Relaxed point defects in Bi2CaSnO6 (R3)

Each is one defect in a periodic cell, named by the atoms that it adds and removes. Nearby atoms may have rearranged, and its site needn't be the most stable one. Unless it was free, the lattice is the bulk crystal's, which may come from another functional.

Bi in place of one O atom (Bi13Ca6O35Sn6, charge -3), loosely relaxed in r2SCAN:
60
Lattice="5.8901 -6.8013 -4.9359 -2.9451 8.5016 -4.9359 5.8901 6.8013 4.9359" pbc="T T T"
O 3.779 -0.078 -8.564
O 3.966 2.861 -8.404
Bi 3.024 5.045 -7.302
Ca 3.036 1.226 -7.017
O 4.951 1.135 -5.816
O 5.447 -1.52 -5.627
O 1.982 6.334 -5.618
O 4.56 5.443 -5.536
Bi 2.154 3.096 -5.103
Bi 3.076 -1.815 -5.003
Bi 5.831 3.563 -4.817
Sn 5.838 0.076 -4.234
Sn 3.045 5.417 -4.023
O 7.231 8.459 -3.656
O 3.69 10.048 -3.498
O 3.8 -3.248 -3.429
O 3.595 7.229 -3.386
O 7.085 -1.179 -3.251
O 4.028 -0.299 -3.327
O 6.183 1.835 -3.258
O 7.161 4.637 -3.323
O 1.128 8.772 -3.275
O 4.539 4.294 -3.123
O 0.793 1.313 -2.959
Bi 5.822 6.505 -2.468
Bi 2.986 1.613 -2.383
Bi 8.907 1.759 -2.391
O 1.831 5.095 -2.381
Bi 0.157 6.733 -2.401
Ca 0.073 3.353 -1.918
Ca 2.99 -1.732 -1.753
Ca 8.761 -1.566 -1.694
Ca 2.855 8.562 -1.703
Ca 5.954 3.373 -1.535
Bi 5.387 10.06 -1.084
O 4.354 12.166 -1.044
O 7.403 6.739 -0.907
O 2.519 0.238 -0.784
O 10.412 1.834 -0.798
O 4.94 7.82 -0.8
O 2.207 10.514 -0.826
O 8.087 0.383 -0.685
O 1.938 2.932 -0.66
O 8.025 3.004 -0.678
O 1.904 13.154 -0.734
O 5.135 5.256 -0.627
O 1.581 7.126 -0.615
O 4.484 2.062 -0.508
Bi 2.692 5.061 -0.157
Bi 5.806 0.174 -0.06
Sn 3.014 11.828 0.576
Sn 5.94 6.696 0.703
Sn 2.85 1.664 0.762
Sn 8.861 1.627 0.855
O 7.22 5.243 1.454
O 3.224 3.343 1.841
O 4.243 6.487 1.819
O 4.044 10.566 1.806
Bi 5.615 3.501 2.338
Bi 5.847 6.734 4.663

Bi in place of one O atom (Bi13Ca6O35Sn6, charge +2, atomic moments summing to 0.8 μB), loosely relaxed in r2SCAN:
60
Lattice="5.8901 -6.8013 -4.9359 -2.9451 8.5016 -4.9359 5.8901 6.8013 4.9359" pbc="T T T"
O 3.549 -0.008 -8.517
O 4.044 2.901 -8.327
Ca 3.063 1.315 -6.81
Bi 2.831 4.214 -6.309
O 4.967 1.227 -5.685
O 5.261 -1.473 -5.65
O 1.797 5.826 -5.157
O 4.593 5.493 -5.107
Bi 2.935 8.559 -4.865
Bi 5.824 3.463 -4.806
Sn 5.836 0.079 -4.217
Bi 5.928 -3.264 -3.968
Sn 3.121 5.313 -3.631
O 3.564 -3.338 -3.47
O 4.038 9.849 -3.468
O 7.042 -1.368 -3.361
O 0.625 1.681 -3.379
O 7.116 8.834 -3.374
O 7.067 4.718 -3.319
O 1.27 8.817 -3.263
O 4.122 -0.486 -3.25
O 6.411 1.768 -3.224
O 4.149 3.663 -3.106
O 3.587 7.131 -3.059
Bi 5.941 6.88 -2.565
Bi 8.748 1.703 -2.498
O 1.533 4.897 -2.536
Bi 2.959 1.566 -2.386
Bi 0.202 6.759 -2.377
Ca -0.008 3.335 -1.95
Ca 8.713 -1.743 -1.68
Ca 3.049 -1.878 -1.643
Ca 5.875 3.436 -1.58
Ca 2.923 8.665 -1.559
O 4.448 11.792 -1.006
O 8.117 0.317 -0.854
O 5.117 5.501 -0.856
O 2.058 10.589 -0.86
O 2.064 13.217 -0.924
O 10.386 1.871 -0.833
O 7.957 3.017 -0.817
O 7.389 6.936 -0.835
O 5.029 8.263 -0.802
O 2.388 0.106 -0.731
O 4.544 1.812 -0.661
O 1.953 2.759 -0.735
O 1.588 7.057 -0.646
Bi 2.928 5.155 -0.062
Bi 5.811 10.149 -0.132
Bi 8.771 5.093 -0.007
Sn 2.907 11.871 0.53
Sn 8.832 1.676 0.592
Sn 5.863 6.801 0.622
Sn 2.951 1.618 0.726
O 4.172 10.51 1.43
O 4.032 6.402 1.509
O 3.351 3.412 1.644
O 7.083 5.403 1.553
Bi 5.736 3.445 2.336
Bi 5.968 6.748 4.776

Bi in place of one O atom (Bi13Ca6O35Sn6, charge +4, atomic moments summing to 0.8 μB), loosely relaxed in r2SCAN:
60
Lattice="5.8901 -6.8013 -4.9359 -2.9451 8.5016 -4.9359 5.8901 6.8013 4.9359" pbc="T T T"
O 3.665 -0.049 -8.307
O 4.102 2.915 -8.34
Bi 2.477 4.339 -7.689
Ca 3.008 1.481 -6.629
O 5.22 1.46 -6.1
O 5.56 -1.193 -5.988
O 2.535 3.577 -5.693
O 1.828 6.324 -5.733
O 4.444 5.88 -5.411
Bi 5.758 3.64 -4.942
Sn 5.762 0.311 -4.578
Bi 2.774 8.657 -4.505
Sn 2.849 5.181 -4.263
O 6.112 2.017 -3.519
O 1.005 4.689 -3.521
O 4.415 -0.581 -3.36
O 6.989 4.862 -3.397
O 0.711 1.707 -3.322
O 4.061 3.9 -3.257
O 7.252 9.153 -3.266
O 4.191 9.711 -3.214
O 1.221 9.161 -3.126
O 3.003 6.839 -3.013
Bi -0.058 6.776 -2.869
Bi 8.953 1.548 -2.619
Bi 2.98 1.815 -2.452
Bi 3.05 11.735 -2.46
Bi 5.719 6.782 -2.408
Bi 6.299 -1.353 -2.057
Ca 2.836 -1.706 -1.765
Ca 0.005 3.463 -1.776
Ca 5.891 3.392 -1.732
Ca 9.226 -1.752 -1.51
Ca 2.739 8.409 -1.312
O 8.242 0.241 -0.913
O 10.408 1.857 -0.864
O 2.046 2.977 -0.864
O 7.375 6.839 -0.901
O 4.559 11.855 -0.873
O 2.326 0.284 -0.757
O 7.882 2.99 -0.796
O 5.222 5.365 -0.785
O 2.169 10.53 -0.764
O 2.388 13.205 -0.821
O 4.522 1.916 -0.653
O 4.886 7.998 -0.665
Bi 0.134 0.053 -0.159
Bi 8.736 4.921 -0.091
Bi 3.115 5.101 -0.06
Bi 5.884 10.122 -0.088
O 1.87 6.97 0.365
Sn 8.774 1.632 0.514
Sn 2.916 1.824 0.682
Sn 5.973 6.8 0.686
Sn 2.969 11.84 0.657
O 7.207 5.35 1.446
O 9.217 3.383 1.526
O 4.217 10.435 1.473
O 3.3 3.615 1.609
O 4.245 6.38 1.705

Bi in place of one O atom (Bi13Ca6O35Sn6, charge -2, atomic moments summing to 0.8 μB), loosely relaxed in r2SCAN:
60
Lattice="5.8901 -6.8013 -4.9359 -2.9451 8.5016 -4.9359 5.8901 6.8013 4.9359" pbc="T T T"
O 3.673 -0.022 -8.537
O 4.01 2.901 -8.353
Bi 3.013 5.008 -7.275
Ca 2.984 1.29 -6.993
O 4.924 1.163 -5.805
O 5.376 -1.493 -5.675
O 4.529 5.412 -5.605
O 1.98 6.355 -5.601
Bi 2.15 3.059 -4.985
Bi 5.842 3.538 -4.827
Sn 5.804 0.049 -4.241
Sn 3.031 5.414 -4.023
O 7.172 8.697 -3.615
O 3.987 9.956 -3.487
O 3.625 -3.402 -3.38
O 3.642 7.195 -3.364
O 7.047 -1.268 -3.311
O 4.014 -0.371 -3.314
O 6.147 1.815 -3.277
O 7.157 4.648 -3.328
O 1.214 8.82 -3.248
O 4.575 4.369 -3.13
O 0.79 1.251 -2.871
Bi 8.917 1.747 -2.543
O 1.797 5.129 -2.381
Bi 5.81 6.474 -2.422
Bi 0.122 6.771 -2.403
Bi 2.971 1.563 -2.348
Ca 0.08 3.38 -1.941
Ca 2.977 -1.763 -1.728
Ca 8.765 -1.589 -1.741
Ca 2.892 8.535 -1.678
Ca 5.934 3.352 -1.563
Bi 5.397 10.065 -0.963
O 4.375 12.158 -0.957
O 10.397 1.862 -0.908
O 8.093 0.38 -0.837
O 8.011 3.018 -0.791
O 7.439 6.729 -0.842
O 2.235 10.495 -0.807
O 1.939 13.185 -0.796
O 2.501 0.209 -0.715
O 1.959 2.92 -0.669
O 4.943 7.842 -0.727
O 5.162 5.267 -0.642
O 1.55 7.136 -0.608
O 4.537 2.022 -0.475
Bi 2.676 5.061 -0.166
Bi 5.858 0.158 -0.043
Bi 8.905 4.992 -0.045
Sn 8.857 1.669 0.623
Sn 2.994 11.858 0.59
Sn 5.935 6.696 0.727
Sn 2.897 1.682 0.784
O 7.159 5.221 1.508
O 4.09 10.567 1.719
O 3.289 3.375 1.816
O 4.197 6.522 1.779
Bi 5.658 3.477 2.382
Bi 5.872 6.804 4.667

Bi in place of one Ca atom (Bi13Ca5O36Sn6, charge +3), loosely relaxed in r2SCAN:
60
Lattice="5.8901 -6.8013 -4.9359 -2.9451 8.5016 -4.9359 5.8901 6.8013 4.9359" pbc="T T T"
O 3.436 0.161 -8.267
O 4.041 2.909 -8.254
Bi 2.938 1.695 -6.774
O 4.785 1.309 -5.835
O 2.355 3.489 -5.823
O 5.207 -1.392 -5.736
O 4.487 5.207 -5.735
O 2.036 6.225 -5.725
Bi 2.949 -1.709 -4.902
Bi 5.908 3.417 -4.909
Bi 2.977 8.529 -4.887
Sn 5.86 -0.019 -4.275
Sn 2.983 5.068 -4.258
Sn 8.798 5.122 -4.265
O 3.502 -3.33 -3.354
O 6.402 1.73 -3.382
O 7 4.719 -3.369
O 7.126 -1.368 -3.347
O 4.101 -0.416 -3.332
O 0.521 1.785 -3.329
O 4.202 3.739 -3.328
O 1.194 4.692 -3.337
O 3.508 6.812 -3.29
O 1.244 8.814 -3.325
O 7.245 8.865 -3.326
O 4.116 9.775 -3.344
Bi 5.924 -3.298 -2.503
Bi 0.094 6.709 -2.516
Bi 5.748 6.777 -2.503
Bi 2.96 1.695 -2.436
Bi 8.838 1.687 -2.438
Bi 2.956 11.938 -2.436
Ca 2.957 -1.703 -1.672
Ca 8.832 -1.705 -1.657
Ca 0.011 3.407 -1.653
Ca 5.906 3.385 -1.674
Ca 2.93 8.526 -1.647
O 7.584 7.113 -0.869
O 2.285 0.279 -0.764
O 4.52 1.81 -0.764
O 10.401 1.828 -0.784
O 7.957 2.966 -0.797
O 5.357 5.438 -0.803
O 1.446 7.004 -0.812
O 5.012 8.092 -0.786
O 2.285 10.53 -0.8
O 2.054 13.215 -0.784
O 8.213 0.28 -0.746
O 2.042 2.946 -0.72
O 4.475 12.101 -0.738
Bi 2.951 5.051 0.067
Bi 5.825 10.211 0.053
Sn 2.97 1.668 0.683
Sn 8.847 1.724 0.665
Sn 5.873 6.848 0.683
O 3.485 3.44 1.603
O 7.145 5.54 1.587
O 4.102 6.376 1.608
O 4.178 10.596 1.601
Bi 5.898 6.809 4.733

Bi in place of one Ca atom (Bi13Ca5O36Sn6, charge +1), loosely relaxed in r2SCAN:
60
Lattice="5.8901 -6.8013 -4.9359 -2.9451 8.5016 -4.9359 5.8901 6.8013 4.9359" pbc="T T T"
O 3.497 0.091 -8.302
O 4.069 2.99 -8.304
Bi 2.943 1.698 -6.627
O 5.041 1.288 -5.76
O 2.253 3.717 -5.755
O 5.255 -1.411 -5.733
O 4.485 5.255 -5.735
O 2.048 6.388 -5.728
Bi 2.956 -1.732 -4.909
Bi 5.918 3.427 -4.907
Bi 2.947 8.518 -4.909
Sn 5.892 0.005 -4.278
Sn 2.946 5.1 -4.281
O 6.446 1.759 -3.358
O 7.16 8.836 -3.365
O 3.493 -3.349 -3.343
O 7.127 -1.33 -3.318
O 4.108 -0.399 -3.347
O 0.542 1.742 -3.343
O 4.188 3.766 -3.34
O 1.162 4.694 -3.342
O 7.04 4.712 -3.341
O 3.465 6.843 -3.319
O 1.245 8.853 -3.336
O 4.116 9.792 -3.331
Bi 5.902 -3.294 -2.472
Bi 0.091 6.747 -2.47
Bi 5.789 6.755 -2.466
Bi 2.95 11.902 -2.452
Bi 2.951 1.704 -2.442
Bi 8.835 1.694 -2.449
Ca 2.944 -1.698 -1.685
Ca 8.844 -1.699 -1.68
Ca 0.008 3.395 -1.68
Ca 5.897 3.389 -1.683
Ca 2.94 8.518 -1.672
O 2.29 0.282 -0.794
O 8.192 0.286 -0.787
O 4.502 1.835 -0.787
O 10.392 1.842 -0.791
O 2.047 2.964 -0.781
O 7.943 2.971 -0.788
O 5.215 5.376 -0.796
O 1.566 6.932 -0.791
O 7.423 6.898 -0.824
O 4.988 8.064 -0.794
O 2.294 10.498 -0.78
O 4.496 12.054 -0.782
O 2.056 13.185 -0.796
Bi 2.948 5.08 0.033
Bi 5.846 10.207 0.035
Sn 2.948 1.691 0.665
Sn 8.839 1.699 0.662
Sn 5.883 6.797 0.663
Sn 2.939 11.919 0.664
O 3.482 3.438 1.606
O 7.13 5.451 1.588
O 4.104 6.386 1.6
O 4.184 10.581 1.607
Bi 5.894 6.81 4.84

Bi in place of one Ca atom (Bi13Ca5O36Sn6, charge +2, atomic moments summing to 0.9 μB), loosely relaxed in r2SCAN:
60
Lattice="5.8901 -6.8013 -4.9359 -2.9451 8.5016 -4.9359 5.8901 6.8013 4.9359" pbc="T T T"
O 3.46 0.121 -8.286
O 4.061 2.956 -8.283
Bi 2.936 1.697 -6.689
O 4.926 1.292 -5.784
O 2.295 3.62 -5.772
O 5.229 -1.405 -5.735
O 4.489 5.231 -5.735
O 2.043 6.307 -5.726
Bi 2.957 -1.729 -4.902
Bi 5.917 3.425 -4.906
Bi 2.964 8.526 -4.9
Sn 5.876 -0.006 -4.279
Sn 2.964 5.084 -4.27
O 6.426 1.744 -3.37
O 7.019 4.717 -3.354
O 7.196 8.852 -3.352
O 3.499 -3.345 -3.346
O 7.127 -1.352 -3.338
O 4.108 -0.414 -3.338
O 0.536 1.765 -3.338
O 4.197 3.754 -3.334
O 1.177 4.698 -3.338
O 3.492 6.824 -3.302
O 1.245 8.833 -3.33
O 4.112 9.781 -3.345
Bi 5.913 -3.296 -2.487
Bi 0.093 6.724 -2.499
Bi 5.761 6.765 -2.487
Bi 2.959 1.697 -2.439
Bi 8.837 1.692 -2.449
Bi 2.954 11.928 -2.444
Ca 2.95 -1.701 -1.679
Ca 8.838 -1.699 -1.672
Ca 0.011 3.399 -1.668
Ca 5.905 3.385 -1.679
Ca 2.934 8.525 -1.661
O 2.289 0.282 -0.782
O 8.198 0.284 -0.773
O 4.515 1.821 -0.772
O 10.396 1.833 -0.793
O 2.052 2.959 -0.756
O 7.952 2.968 -0.793
O 5.285 5.405 -0.801
O 1.503 6.966 -0.808
O 7.491 6.99 -0.828
O 4.999 8.081 -0.791
O 2.289 10.516 -0.788
O 4.484 12.079 -0.761
O 2.053 13.2 -0.792
Bi 2.954 5.071 0.045
Bi 5.826 10.208 0.047
Sn 2.957 1.68 0.676
Sn 8.844 1.708 0.661
Sn 5.881 6.821 0.671
Sn 2.924 11.922 0.669
O 3.483 3.446 1.596
O 7.133 5.489 1.592
O 4.104 6.385 1.602
O 4.179 10.588 1.606
Bi 5.895 6.811 4.798

Bi in place of one Sn atom (Bi13Ca6O36Sn5, charge +1), loosely relaxed in r2SCAN:
60
Lattice="5.8901 -6.8013 -4.9359 -2.9451 8.5016 -4.9359 5.8901 6.8013 4.9359" pbc="T T T"
O 3.477 0.043 -8.268
O 4.068 3.005 -8.28
Bi 2.918 5.131 -7.371
Ca 2.942 1.696 -6.613
O 5.249 -1.429 -5.716
O 4.989 1.262 -5.727
O 2.278 3.689 -5.729
O 4.489 5.243 -5.726
O 2.047 6.382 -5.721
Bi 2.942 -1.704 -4.913
Bi 0.003 3.398 -4.909
Bi 5.895 3.397 -4.901
Bi 8.756 8.446 -4.935
Bi 3.035 8.46 -4.929
Sn 5.885 0.007 -4.264
Sn 2.942 5.092 -4.268
O 3.478 -3.347 -3.328
O 7.129 -1.325 -3.327
O 4.086 -0.39 -3.345
O 0.57 1.749 -3.348
O 6.422 1.758 -3.337
O 4.171 3.734 -3.341
O 1.159 4.687 -3.331
O 7.036 4.691 -3.336
O 3.496 6.852 -3.348
O 1.254 8.827 -3.34
O 7.141 8.855 -3.343
O 4.11 9.796 -3.334
Bi 2.952 1.709 -2.549
Bi 8.819 1.712 -2.445
Bi -0.019 6.747 -2.435
Bi 5.898 6.8 -2.442
Bi 3.004 11.911 -2.434
Ca 2.952 -1.692 -1.682
Ca 8.829 -1.707 -1.691
Ca -0.003 3.38 -1.681
Ca 5.886 3.411 -1.685
Ca 2.961 8.511 -1.68
O 2.249 0.301 -0.844
O 8.193 0.265 -0.773
O 4.51 1.797 -0.843
O 10.38 1.828 -0.793
O 2.083 3.002 -0.845
O 7.928 2.965 -0.784
O 5.219 5.393 -0.798
O 7.448 6.934 -0.788
O 1.556 6.96 -0.785
O 5 8.08 -0.789
O 2.299 10.492 -0.787
O 4.497 12.062 -0.775
O 2.035 13.169 -0.78
Bi 2.936 5.201 -0.005
Bi 2.946 1.701 0.635
Sn 8.838 1.706 0.668
Sn 5.892 6.802 0.657
Sn 2.94 11.889 0.683
O 3.516 3.48 1.585
O 7.134 5.462 1.6
O 4.095 6.402 1.583
O 4.182 10.547 1.618

Bi in place of one Sn atom (Bi13Ca6O36Sn5, charge -1), loosely relaxed in r2SCAN:
60
Lattice="5.8901 -6.8013 -4.9359 -2.9451 8.5016 -4.9359 5.8901 6.8013 4.9359" pbc="T T T"
O 3.355 0.085 -8.293
O 3.659 3.073 -8.335
Ca 2.907 1.696 -6.623
O 4.964 1.274 -5.753
O 4.482 5.196 -5.83
O 5.215 -1.456 -5.674
O 2.247 3.684 -5.731
O 1.995 6.339 -5.663
Bi 2.962 8.403 -4.978
Bi 2.935 -1.703 -4.879
Bi 5.941 3.348 -4.911
Bi -0.001 3.456 -4.894
Sn 5.886 -0.014 -4.296
Sn 2.996 5.066 -4.3
O 7.164 -1.33 -3.379
O 6.439 1.732 -3.37
O 4.227 3.718 -3.371
O 3.692 6.755 -3.368
O 1.386 8.406 -3.429
O 4.024 9.751 -3.406
O 4.122 -0.435 -3.305
O 0.545 1.806 -3.339
O 7.077 4.599 -3.331
O 1.208 4.713 -3.322
O 6.971 8.806 -3.326
O 3.388 -3.381 -3.249
Bi 5.778 -3.41 -2.485
Bi 0.015 6.734 -2.481
Bi 5.93 6.772 -2.467
Bi 2.946 1.691 -2.42
Bi 8.876 1.755 -2.442
Ca 8.821 -1.68 -1.731
Ca 5.869 3.361 -1.671
Ca 2.993 8.452 -1.738
Ca 2.924 -1.642 -1.629
Ca 0.059 3.41 -1.648
O 1.501 6.968 -0.852
O 2.135 0.332 -0.822
O 8.266 0.318 -0.847
O 4.54 1.698 -0.838
O 2.164 3.085 -0.836
O 5.296 5.367 -0.75
O 5.05 8.07 -0.843
O 2.359 10.428 -0.802
O 1.988 13.088 -0.8
O 10.366 1.961 -0.739
O 7.885 3.001 -0.743
O 7.495 6.932 -0.721
O 4.522 12.119 -0.702
Bi 11.632 0.021 0.014
Bi 3.035 5.177 -0.016
Sn 8.761 1.706 0.669
Sn 5.912 6.849 0.666
Sn 2.94 11.895 0.665
Bi 2.938 1.696 0.855
O 3.8 3.793 1.52
O 4.106 6.596 1.596
O 4.236 10.632 1.646
O 7.105 5.496 1.659
Bi 5.929 3.462 2.477

Sn in place of one O atom (Bi12Ca6O35Sn7, charge +2), loosely relaxed in r2SCAN:
60
Lattice="5.8901 -6.8013 -4.9359 -2.9451 8.5016 -4.9359 5.8901 6.8013 4.9359" pbc="T T T"
O 3.51 0.008 -8.422
O 4.047 2.992 -8.395
Ca 3.036 1.507 -6.78
Sn 2.749 4.454 -6.187
O 5.156 -1.392 -5.773
O 4.996 1.313 -5.717
O 4.45 5.322 -5.253
O 1.833 6.053 -5.198
Bi 2.913 8.535 -4.872
Bi 5.877 3.401 -4.801
Sn 5.852 0.048 -4.305
Bi 5.929 -3.328 -3.862
Sn 3.055 5.286 -3.608
O 3.574 -3.386 -3.441
O 7.086 -1.379 -3.426
O 4.042 9.836 -3.442
O 4.152 -0.529 -3.318
O 0.564 1.73 -3.345
O 6.426 1.737 -3.278
O 7.072 4.715 -3.286
O 7.114 8.84 -3.347
O 1.269 8.854 -3.295
O 3.661 7.066 -3.066
O 4.154 3.706 -3.042
O 1.307 4.809 -2.829
Bi 8.776 1.625 -2.483
Bi 0.099 6.753 -2.472
Bi 5.996 6.849 -2.471
Bi 2.969 1.633 -2.435
Ca -0.046 3.349 -1.811
Ca 3.026 -1.832 -1.661
Ca 8.684 -1.797 -1.663
Ca 5.925 3.412 -1.577
Ca 2.918 8.616 -1.59
O 4.434 11.867 -0.944
O 2.008 13.184 -0.866
O 2.365 0.16 -0.779
O 8.114 0.262 -0.849
O 10.383 1.748 -0.848
O 2.048 2.835 -0.821
O 7.999 2.965 -0.832
O 5.237 5.459 -0.778
O 1.556 6.98 -0.764
O 2.099 10.539 -0.801
O 4.56 1.783 -0.728
O 7.456 7.004 -0.744
O 5.012 8.21 -0.734
Bi 2.977 5.108 -0.023
Bi 8.807 5.121 -0.007
Bi 5.808 10.104 -0.015
Sn 8.823 1.648 0.603
Sn 2.911 11.879 0.584
Sn 2.959 1.634 0.661
Sn 5.891 6.788 0.694
O 4.204 10.498 1.446
O 3.351 3.433 1.59
O 7.1 5.413 1.64
O 4.056 6.344 1.562
Bi 5.802 3.457 2.397
Bi 5.944 6.73 4.788

Sn in place of one O atom (Bi12Ca6O35Sn7, charge +4), loosely relaxed in r2SCAN:
60
Lattice="5.8901 -6.8013 -4.9359 -2.9451 8.5016 -4.9359 5.8901 6.8013 4.9359" pbc="T T T"
O 3.685 0.046 -8.302
O 4.129 2.948 -8.219
Bi 2.464 4.404 -7.755
Ca 2.97 1.53 -6.56
O 5.074 1.384 -5.869
O 5.157 -1.35 -5.791
O 2.396 3.677 -5.759
O 2.015 6.476 -5.794
O 4.524 5.763 -5.676
Bi 5.873 3.517 -4.974
Bi 0.042 3.355 -4.919
Bi 2.697 8.723 -4.566
Sn 5.698 0.155 -4.378
Sn 2.925 5.192 -4.328
O 3.937 -0.33 -3.463
O 6.333 1.887 -3.472
O 4.194 3.895 -3.418
O 1.138 4.681 -3.41
O 7.045 4.824 -3.393
O 7.298 9.288 -3.26
O 4.184 9.676 -3.273
O 0.666 1.66 -3.228
O 3.274 6.861 -3.16
O 1.203 9.087 -3.092
Bi 8.827 1.704 -2.613
Bi 0.055 6.754 -2.493
Bi 3.165 11.775 -2.452
Bi 2.869 1.767 -2.404
Bi 5.719 6.777 -2.433
Sn 6.574 -1.371 -1.964
Ca 2.922 -1.69 -1.752
Ca 5.863 3.386 -1.771
Ca -0.058 3.405 -1.677
Ca 9.373 -1.695 -1.567
Ca 2.869 8.456 -1.416
O 8.012 0.12 -1.019
O 10.283 1.716 -0.93
O 7.866 2.873 -0.893
O 5.172 5.364 -0.848
O 7.373 6.853 -0.825
O 4.667 11.875 -0.814
O 2.497 13.226 -0.827
O 2.382 0.284 -0.701
O 1.956 2.969 -0.725
O 4.959 8.024 -0.704
O 2.297 10.533 -0.735
O 4.496 1.988 -0.596
O 1.544 6.832 -0.541
Bi 3.09 5.09 -0.078
Bi 8.719 5.056 -0.075
Bi 0.248 -0.018 -0.027
Sn 8.744 1.612 0.48
Sn 5.915 6.794 0.703
Sn 3.023 11.884 0.691
Sn 2.917 1.862 0.771
O 9.21 3.371 1.512
O 7.1 5.352 1.546
O 3.407 3.622 1.645
O 4.089 6.403 1.553
O 4.207 10.467 1.58

Sn in place of one O atom (Bi12Ca6O35Sn7, charge +6), loosely relaxed in r2SCAN:
60
Lattice="5.8901 -6.8013 -4.9359 -2.9451 8.5016 -4.9359 5.8901 6.8013 4.9359" pbc="T T T"
O 3.61 -0.029 -8.19
O 4.156 2.945 -8.144
Sn 0.601 4.23 -6.842
Ca 3.08 1.583 -6.628
O 1.809 5.471 -5.859
O 5.146 1.306 -5.82
O 5.252 -1.365 -5.694
O 4.454 5.296 -5.654
Bi 2.959 -1.549 -5.048
Bi 5.986 3.386 -5.004
Bi -2.74 8.507 -4.918
Sn 5.89 0.059 -4.276
Sn 8.82 5.109 -4.185
Sn 3.019 5.125 -4.147
O 3.524 -3.321 -3.65
O 4.069 9.851 -3.557
O 4.211 3.628 -3.474
O 4.058 -0.27 -3.44
O 6.524 1.822 -3.422
O 6.97 4.905 -3.364
O 7.217 -1.191 -3.305
O 3.472 6.882 -3.339
O 1.298 8.876 -3.271
O 1.423 4.292 -3.187
O 0.456 1.547 -3.035
O 6.931 9.368 -2.896
Bi 6.654 -3.295 -2.74
Bi 8.772 1.551 -2.691
Bi 2.884 1.957 -2.377
Bi 0.117 6.756 -2.427
Bi 5.914 6.798 -2.376
Ca 3.021 -1.41 -1.791
Ca 5.955 3.401 -1.735
Ca 2.981 8.541 -1.655
Ca 9.045 -1.645 -1.467
Ca -0.117 3.347 -1.371
O 4.791 11.872 -1.241
O 8.112 3.021 -1.116
O 7.997 0.297 -0.951
O 10.397 1.52 -0.874
O 5.273 5.414 -0.868
O 2.403 13.214 -0.8
O 2.25 0.284 -0.68
O 4.503 1.926 -0.692
O 1.638 6.917 -0.748
O 7.399 7.103 -0.683
O 2.426 10.541 -0.687
O 1.968 2.939 -0.601
O 4.852 8.058 -0.454
Bi 5.852 0.089 0.027
Bi 2.928 5.173 0.012
Sn 8.773 1.708 0.317
Bi 5.831 9.806 0.496
Sn 2.992 1.676 0.757
Sn 5.876 6.652 0.754
O 7.161 5.319 1.575
O 4.141 6.144 1.645
O 4.25 10.57 1.659
O 3.003 3.406 1.874
Bi 5.952 3.436 2.435

Sn in place of one O atom (Bi12Ca6O35Sn7, charge -2), loosely relaxed in r2SCAN:
60
Lattice="5.8901 -6.8013 -4.9359 -2.9451 8.5016 -4.9359 5.8901 6.8013 4.9359" pbc="T T T"
O 3.537 0.155 -8.378
O 4.126 3.039 -8.416
Bi 2.692 4.79 -7.351
Ca 3.016 1.721 -6.629
O 4.818 -1.081 -6.12
O 5.166 1.688 -6.029
O 4.345 5.131 -5.738
O 1.806 6.148 -5.533
O 2.341 3.199 -5.017
Bi 3.114 8.407 -5.004
Bi 6.015 3.559 -4.949
Bi 0.062 3.308 -4.827
Sn 5.606 0.278 -4.67
Sn 2.935 5.027 -4.19
O 3.65 -0.062 -3.761
O 6.428 1.959 -3.577
O 3.421 -3.258 -3.412
O 3.537 6.831 -3.392
O 1.288 8.837 -3.425
O 0.461 1.741 -3.208
O 4.285 3.88 -3.205
O 1.109 4.721 -3.195
O 7.198 4.852 -3.244
O 7.212 8.965 -3.208
O 4.212 9.741 -3.195
Sn 6.692 -1.244 -2.927
Bi 0.108 6.818 -2.831
Bi 2.851 1.891 -2.624
Bi 3.141 11.812 -2.461
Bi 5.95 6.772 -2.395
Bi 8.888 1.527 -2.347
Ca 2.996 -1.595 -1.788
Ca 5.898 3.339 -1.712
Ca 2.937 8.436 -1.705
Ca 9.045 -1.941 -1.531
Ca -0.09 3.622 -1.539
O 1.446 6.843 -1.095
O 2.204 0.318 -0.866
O 4.485 1.732 -0.935
O 7.776 2.655 -0.753
O 2.027 3.059 -0.759
O 5.521 5.348 -0.761
O 7.461 7.068 -0.755
O 2.426 10.447 -0.769
O 4.635 12.069 -0.791
O 2.228 13.106 -0.808
O 10.381 1.974 -0.741
O 4.929 7.995 -0.678
O 8.469 0.082 -0.571
Bi 8.62 5.186 -0.135
Bi 0.053 0.038 -0.047
Bi 2.922 5.043 0.041
Sn 3.013 1.687 0.563
Sn 8.872 1.685 0.737
Sn 5.866 6.783 0.739
Sn 3.075 11.914 0.675
O 3.644 3.372 1.558
O 7.112 5.439 1.615
O 4.201 10.511 1.633
O 4.193 6.333 1.774
